Relaxed surfaces of RuLi2SrSi (P4/nmm)

Miller indices refer to the conventional cell with roughly a = 4.3 Å, c = 12.2 Å. A slab's termination, or an adsorbate's site, needn't be the most stable one. Unless it was free, the lattice is the bulk crystal's, which may come from another functional.

A (001) slab (4 Li, 2 Ru, 2 Si and 2 Sr atoms), relaxed in r2SCAN with the first 3 atoms held:
10
Lattice="4.3021 0 0 0 4.3021 0 0 0 26.016" pbc="T T F"
Si 1.076 1.076 11.132
Sr 3.227 3.227 12.496
Li 1.076 1.076 14.115
Sr 1.076 1.076 7.733
Si 3.227 3.227 9.051
Ru 3.227 1.076 10.087
Ru 1.076 3.227 10.087
Li 3.227 1.076 16.219
Li 1.076 3.227 16.219
Li 3.227 3.227 18.49

A (101) slab (12 Li, 6 Ru, 6 Si and 6 Sr atoms), relaxed in r2SCAN:
30
Lattice="4.3021 0 0 0 12.9688 0 0 0 27.1373" pbc="T T F"
Sr 3.227 8.663 7.627
Li 3.227 4.352 8.128
Ru 1.076 10.586 8.724
Li 3.227 1.152 8.888
Li 1.076 6.235 9.012
Si 3.227 11.517 9.015
Li 1.076 3.397 10.221
Si 1.076 8.802 10.225
Ru 3.227 9.78 10.617
Sr 1.076 12.175 11.359
Sr 3.227 6.769 11.69
Li 3.227 2.481 12.268
Ru 1.076 9.073 12.579
Si 3.227 10.062 12.964
Li 1.076 4.446 13.098
Li 3.227 12.929 14.039
Si 1.076 7.313 14.173
Ru 3.227 8.302 14.558
Li 1.076 1.925 14.869
Sr 1.076 10.606 15.448
Sr 3.227 5.2 15.778
Ru 1.076 7.595 16.521
Li 3.227 1.009 16.916
Si 3.227 8.573 16.912
Si 1.076 5.858 18.122
Li 3.227 11.14 18.125
Li 1.076 3.254 18.25
Ru 3.227 6.789 18.413
Li 1.076 0.054 19.01
Sr 1.076 8.711 19.511

A (112) slab (16 Li, 8 Ru, 8 Si and 8 Sr atoms), relaxed in r2SCAN with the first 12 atoms held:
40
Lattice="6.0841 0 0 0 13.6637 0 0 0 26.0013" pbc="T T F"
Si 0 9.352 11.326
Si 3.042 11.203 12.246
Li 3.042 5.326 12.721
Sr 0 12.425 12.854
Li 1.521 2.768 13.148
Li 4.563 2.768 13.148
Ru 1.521 9.6 13.148
Ru 4.563 9.6 13.148
Sr 0 6.775 13.442
Li 3.042 0.21 13.574
Si 3.042 7.998 14.049
Si 0 9.848 14.97
Li 3.042 0.057 6.404
Li 0 1.142 7.94
Li 1.521 5.441 7.913
Li 4.563 5.441 7.913
Sr 0 9.664 7.862
Ru 1.302 12.358 7.879
Ru 4.782 12.358 7.879
Si 3.042 11.061 8.615
Si 0 12.624 9.727
Sr 3.042 0.315 9.931
Li 0 6.705 10.035
Li 1.507 4.025 10.439
Li 4.577 4.025 10.439
Ru 1.524 10.96 10.462
Ru 4.561 10.96 10.462
Sr 3.042 8.174 10.625
Sr 3.042 11.16 15.516
Li 1.575 1.472 15.754
Li 4.509 1.472 15.754
Li 0 4.026 15.807
Ru 1.515 8.227 15.895
Ru 4.569 8.227 15.895
Sr 3.042 5.491 16.436
Li 0 12.756 16.525
Si 0 6.581 16.61
Si 3.042 8.682 17.585
Li 3.042 13.639 18.074
Sr 0 9.594 18.237

A (201) slab (20 Li, 10 Ru, 10 Si and 10 Sr atoms), relaxed in r2SCAN:
50
Lattice="4.3021 0 0 0 24.8442 0 0 0 25.9928" pbc="T T F"
Li 1.076 8.761 7.416
Li 3.227 6.278 7.79
Sr 3.227 22.355 8.097
Li 3.227 3.15 8.584
Si 1.076 10.974 8.777
Ru 1.076 24.421 8.871
Si 3.227 0.552 9.001
Ru 3.227 11.912 9.043
Sr 1.076 14.162 9.076
Li 3.227 17.868 9.517
Li 1.076 5.582 9.683
Li 1.076 20.079 9.791
Sr 3.227 9.143 10.416
Si 1.076 22.902 10.635
Ru 3.227 23.939 10.859
Ru 1.076 11.571 11.055
Sr 1.076 1.571 11.23
Si 3.227 12.603 11.261
Li 3.227 15.457 11.496
Li 3.227 5.007 11.734
Li 1.076 17.618 11.803
Li 1.076 7.149 12.273
Sr 3.227 21.092 12.394
Si 1.076 10.044 12.867
Ru 1.076 23.561 12.906
Ru 3.227 11.098 13.087
Si 3.227 24.615 13.126
Sr 1.076 13.567 13.599
Li 3.227 2.666 13.72
Li 3.227 17.041 14.19
Li 1.076 4.807 14.259
Li 1.076 19.202 14.497
Si 1.076 22.056 14.732
Sr 3.227 8.244 14.763
Ru 3.227 23.088 14.938
Ru 1.076 10.72 15.134
Si 3.227 11.757 15.358
Sr 1.076 0.671 15.576
Li 3.227 14.58 16.202
Li 3.227 4.232 16.31
Li 1.076 16.791 16.476
Sr 3.227 20.497 16.917
Ru 1.076 22.747 16.95
Si 1.076 9.262 16.991
Ru 3.227 10.238 17.122
Si 3.227 23.685 17.216
Li 1.076 6.665 17.409
Sr 1.076 12.304 17.896
Li 1.076 3.537 18.203
Li 3.227 1.054 18.577

A (103) slab (16 Li, 8 Ru, 8 Si and 8 Sr atoms), relaxed in r2SCAN with the first 14 atoms held:
40
Lattice="4.3021 0 0 0 17.7835 0 0 0 27.9887" pbc="T T F"
Li 3.227 8.839 12.845
Ru 1.076 2.953 12.889
Li 3.227 11.845 12.889
Sr 1.076 6.164 13.15
Si 1.076 0.681 13.619
Si 3.227 3.664 13.639
Sr 3.227 15.964 14.109
Ru 3.227 1.392 14.369
Li 1.076 10.284 14.369
Li 1.076 13.29 14.414
Li 3.227 5.716 15.805
Li 3.227 8.722 15.849
Ru 1.076 17.614 15.849
Sr 1.076 3.042 16.11
Si 1.076 6.782 7.778
Sr 3.227 4.346 8.226
Ru 3.227 7.435 8.496
Li 1.076 17.629 8.454
Li 3.227 12.323 9.288
Li 3.227 15.366 9.675
Ru 1.076 6.039 9.987
Sr 1.076 9.266 10.027
Si 1.076 3.788 10.685
Si 3.227 6.793 10.739
Sr 3.227 1.319 11.131
Li 1.076 13.352 11.269
Ru 3.227 4.502 11.419
Li 1.076 16.36 11.393
Si 1.076 15.31 16.477
Si 3.227 0.548 16.599
Li 1.076 7.246 16.714
Sr 3.227 12.791 17.15
Ru 3.227 16.042 17.249
Li 1.076 9.767 18.026
Li 3.227 7.484 18.65
Ru 1.076 14.575 18.689
Li 1.076 5.256 18.839
Li 3.227 2.989 18.945
Sr 1.076 17.655 19.076
Si 3.227 15.21 19.428

A (100) slab (12 Li, 6 Ru, 6 Si and 6 Sr atoms), relaxed in r2SCAN:
30
Lattice="4.3021 0 0 0 12.2344 0 0 0 26.1552" pbc="T T F"
Li 1.076 3.544 6.967
Li 3.227 6.227 7.413
Sr 1.076 10.064 7.492
Si 1.076 1.035 7.804
Ru 3.227 0.067 7.869
Li 1.076 5.98 9.519
Li 3.227 8.284 9.632
Sr 3.227 2.477 9.781
Si 3.227 11.16 9.898
Ru 1.076 12.209 9.92
Li 3.227 6.189 11.874
Ru 3.227 0.007 12.011
Si 1.076 1.064 12.023
Li 1.076 4.077 11.978
Sr 1.076 9.784 12.002
Si 3.227 11.17 14.132
Ru 1.076 12.227 14.144
Sr 3.227 2.45 14.153
Li 3.227 8.158 14.177
Li 1.076 6.046 14.282
Ru 3.227 0.025 16.235
Si 1.076 1.074 16.257
Sr 1.076 9.757 16.374
Li 1.076 3.951 16.523
Li 3.227 6.255 16.636
Ru 1.076 12.167 18.286
Si 3.227 11.199 18.351
Sr 3.227 2.171 18.664
Li 1.076 6.008 18.743
Li 3.227 8.691 19.188

A (001) slab (8 Li, 4 Ru, 4 Si and 4 Sr atoms), relaxed in r2SCAN with the first 10 atoms held:
20
Lattice="4.3021 0 0 0 8.6042 0 0 0 27.6344" pbc="T T F"
Ru 1.076 1.076 11.717
Ru 3.227 3.227 11.717
Ru 1.076 5.378 11.717
Ru 3.227 7.529 11.717
Si 1.076 3.227 12.75
Si 1.076 7.529 12.75
Sr 3.227 1.076 14.115
Sr 3.227 5.378 14.115
Li 1.076 3.227 15.733
Li 1.076 7.529 15.733
Li 3.227 1.076 6.939
Sr 1.076 3.212 9.329
Sr 1.076 7.544 9.329
Si 3.227 1.076 10.709
Si 3.227 5.378 10.689
Li 3.227 3.345 17.733
Li 3.227 7.411 17.733
Li 1.076 5.378 17.789
Li 1.076 1.076 17.855
Li 3.227 5.378 20.039

A (111) slab (32 Li, 16 Ru, 16 Si and 16 Sr atoms), relaxed in r2SCAN with the first 30 atoms held:
80
Lattice="12.1682 0 0 3.042 12.6069 0 0 0 27.2086" pbc="T T F"
Li 1.521 4.468 11.621
Li 4.563 4.468 11.621
Li 7.605 4.468 11.621
Li 10.647 4.468 11.621
Si 6.084 11.775 11.871
Si 12.168 11.775 11.871
Sr 6.084 0.492 12.2
Sr 12.168 0.492 12.2
Li 3.042 2.063 12.591
Li 9.126 2.063 12.591
Ru 4.563 10.405 13.097
Ru 7.605 10.405 13.097
Ru 10.647 10.405 13.097
Ru 13.689 10.405 13.097
Li 6.084 6.14 13.604
Li 12.168 6.14 13.604
Sr 3.042 7.71 13.995
Sr 9.126 7.71 13.995
Si 6.084 9.035 14.324
Si 12.168 9.035 14.324
Li 1.521 3.734 14.574
Li 4.563 3.734 14.574
Li 7.605 3.734 14.574
Li 10.647 3.734 14.574
Si 3.042 11.041 14.823
Si 9.126 11.041 14.823
Sr 6.084 12.365 15.152
Sr 12.168 12.365 15.152
Li 6.084 1.329 15.543
Li 12.168 1.329 15.543
Li 12.167 7.66 7.61
Sr 3.114 9.255 8.103
Sr 9.056 9.278 8.094
Si 12.168 10.18 8.559
Si 6.085 10.295 8.593
Li 2.921 4.788 8.808
Li 9.228 4.76 8.824
Sr 9.124 0.936 9.01
Li 6.076 5.654 9.016
Sr 3.046 0.993 9.051
Si 3.026 12.508 9.078
Si 9.143 12.529 9.09
Li 12.145 2.611 9.205
Li 6.109 2.681 9.267
Li 12.165 5.464 9.357
Ru 4.555 11.088 10.145
Ru 7.614 11.094 10.145
Ru 10.645 11.059 10.12
Ru 13.691 11.054 10.12
Li 2.984 6.912 10.616
Li 9.188 6.918 10.598
Sr 12.171 8.349 11.168
Sr 6.084 8.368 11.161
Si 3.043 9.668 11.397
Si 9.126 9.674 11.396
Ru 4.57 9.706 16.035
Ru 7.61 9.678 16.025
Ru 10.645 9.678 16.007
Ru 13.678 9.712 16.019
Li 9.107 5.428 16.698
Li 3.028 2.976 17.113
Sr 6.018 7.048 17.135
Sr 12.234 7.017 17.13
Li 9.104 2.527 17.202
Si 9.143 8.233 17.162
Si 3.023 8.419 17.261
Li 6.249 3.447 17.399
Li 11.969 3.426 17.387
Si 12.137 10.316 17.715
Si 6.115 10.164 17.802
Sr 9.163 11.591 18.227
Sr 3.002 11.59 18.28
Ru 10.596 8.973 18.78
Ru 13.674 9.038 18.827
Ru 7.804 9.048 18.89
Ru 4.454 9.069 18.93
Li 9.154 6.758 19.428
Li 3.036 6.875 19.438
Li 6.139 10.517 20.403
Li 6.13 7.686 20.451

A (313) slab (32 Li, 16 Ru, 16 Si and 16 Sr atoms), relaxed in r2SCAN with the first 34 atoms held:
80
Lattice="12.9688 0 0 -1.4271 13.5294 0 0 0 27.2421" pbc="T T F"
Sr 6.782 0.031 11.572
Ru 9.044 2.322 11.685
Ru 8.331 9.087 11.685
Sr 10.593 11.377 11.799
Si 7.356 6.932 12.004
Li 2.56 0.27 12.331
Li 4.541 2.531 12.35
Li -0.135 4.774 12.311
Li 1.846 7.035 12.331
Si 10.019 0.373 12.658
Sr 5.355 9.457 12.862
Ru 8.331 4.983 12.976
Ru 7.617 11.747 12.976
Sr 10.593 7.273 13.089
Si 7.356 2.828 13.294
Li 12.833 0.67 13.602
Li 1.846 2.931 13.621
Li 1.133 9.695 13.621
Li 3.114 11.956 13.64
Si 8.592 9.798 13.948
Sr 5.355 5.353 14.153
Ru 8.331 0.879 14.266
Ru 7.617 7.643 14.266
Sr 10.593 3.169 14.38
Si 5.929 12.253 14.585
Li 1.133 5.591 14.912
Li 3.114 7.852 14.931
Li 11.406 10.095 14.892
Li 0.419 12.356 14.912
Si 8.592 5.694 15.239
Sr 5.355 1.249 15.443
Ru 7.617 3.539 15.557
Ru 6.904 10.304 15.557
Sr 9.166 12.595 15.67
Sr 7.165 12.32 7.739
Li 6.264 1.327 8.257
Li 2.878 12.224 8.32
Li 11.46 10.11 8.424
Sr 7.186 8.098 8.84
Si 10.139 12.539 8.928
Li -0.209 12.86 9.184
Ru 9.064 10.533 9.29
Si 8.764 1.672 9.438
Ru 9.557 3.882 9.355
Li 2.336 8.642 9.625
Li 4.744 10.517 9.721
Li 3.561 1.323 9.82
Si 9.959 8.502 10.062
Sr 11.918 2.041 10.167
Sr 6.79 4.152 10.282
Ru 8.353 13.226 10.375
Ru 9.081 6.364 10.492
Si 7.304 11.047 10.729
Li 4.51 6.794 10.945
Li 2.661 4.278 10.962
Li 1.86 11.276 10.994
Si 10.129 4.461 11.489
Si 5.818 8.165 15.753
Li 1.119 1.35 16.248
Li 11.438 5.832 16.297
Li 0.317 8.348 16.28
Si 8.643 1.579 16.513
Ru 6.867 6.262 16.75
Ru 6.167 12.929 16.867
Sr 9.157 8.474 16.96
Sr 4.03 10.585 17.075
Si 5.989 4.124 17.18
Li -0.582 11.303 17.422
Li 11.204 2.109 17.521
Li 0.643 3.984 17.617
Si 7.183 10.954 17.804
Ru 6.39 8.744 17.887
Ru 6.883 2.093 17.952
Li 1.761 13.295 18.058
Si 5.808 0.087 18.314
Sr 8.762 4.528 18.402
Li 4.488 2.516 18.818
Li 0.101 0.402 18.922
Li 9.684 11.299 18.985
Sr 8.783 0.307 19.503

A (301) slab (32 Li, 16 Ru, 16 Si and 16 Sr atoms), relaxed in r2SCAN:
80
Lattice="4.3021 0 0 0 36.9545 0 0 0 26.6405" pbc="T T F"
Sr 3.227 9.887 7.53
Li 1.076 33.041 7.521
Li 3.227 15.525 7.717
Li 3.227 30.59 8.07
Ru 1.076 12.002 8.188
Si 3.227 12.972 8.268
Li 1.076 18.045 8.439
Sr 1.076 1.614 8.733
Si 1.076 35.369 8.686
Sr 3.227 21.772 8.936
Ru 3.227 36.323 8.879
Li 3.227 5.446 8.97
Li 3.227 27.504 9.018
Li 1.076 7.675 9.353
Ru 1.076 23.955 9.568
Si 3.227 24.929 9.617
Si 1.076 10.575 10.024
Li 1.076 30.043 9.994
Ru 3.227 11.606 10.203
Sr 1.076 14.111 10.435
Li 3.227 17.542 10.542
Sr 3.227 33.673 10.476
Li 1.076 19.76 10.853
Ru 1.076 36.135 10.914
Si 3.227 0.224 11.038
Li 3.227 3.088 11.025
Li 1.076 5.239 11.238
Si 1.076 22.584 11.446
Ru 3.227 23.63 11.585
Sr 1.076 26.128 11.76
Sr 3.227 8.876 11.884
Li 3.227 29.636 12.067
Ru 1.076 11.318 12.27
Si 3.227 12.368 12.444
Li 1.076 31.815 12.473
Li 3.227 15.401 12.869
Si 1.076 34.763 12.85
Li 1.076 17.498 12.998
Ru 3.227 35.83 12.981
Sr 1.076 1.366 13.274
Sr 3.227 20.933 13.366
Li 3.227 4.801 13.642
Ru 1.076 23.424 13.659
Li 1.076 6.898 13.772
Si 3.227 24.491 13.79
Si 1.076 9.931 14.197
Li 3.227 27.439 14.168
Ru 3.227 10.981 14.37
Li 1.076 29.618 14.573
Sr 1.076 13.423 14.757
Sr 3.227 33.125 14.881
Ru 1.076 35.624 15.055
Si 3.227 36.669 15.194
Li 3.227 17.06 15.402
Li 1.076 19.211 15.615
Si 1.076 22.075 15.602
Ru 3.227 23.118 15.726
Li 3.227 2.539 15.787
Li 1.076 4.757 16.099
Sr 3.227 8.188 16.206
Sr 1.076 25.581 16.165
Ru 1.076 10.693 16.437
Si 3.227 11.724 16.616
Li 3.227 29.211 16.647
Si 1.076 34.325 17.024
Ru 3.227 35.299 17.073
Li 3.227 14.625 17.287
Li 1.076 31.749 17.623
Sr 1.076 0.528 17.705
Li 1.076 16.853 17.67
Ru 1.076 22.931 17.761
Sr 3.227 20.685 17.907
Si 3.227 23.885 17.954
Li 3.227 4.254 18.202
Si 1.076 9.327 18.373
Ru 3.227 10.297 18.452
Li 1.076 28.664 18.57
Li 1.076 6.774 18.923
Sr 1.076 12.413 19.111
Li 3.227 26.213 19.119
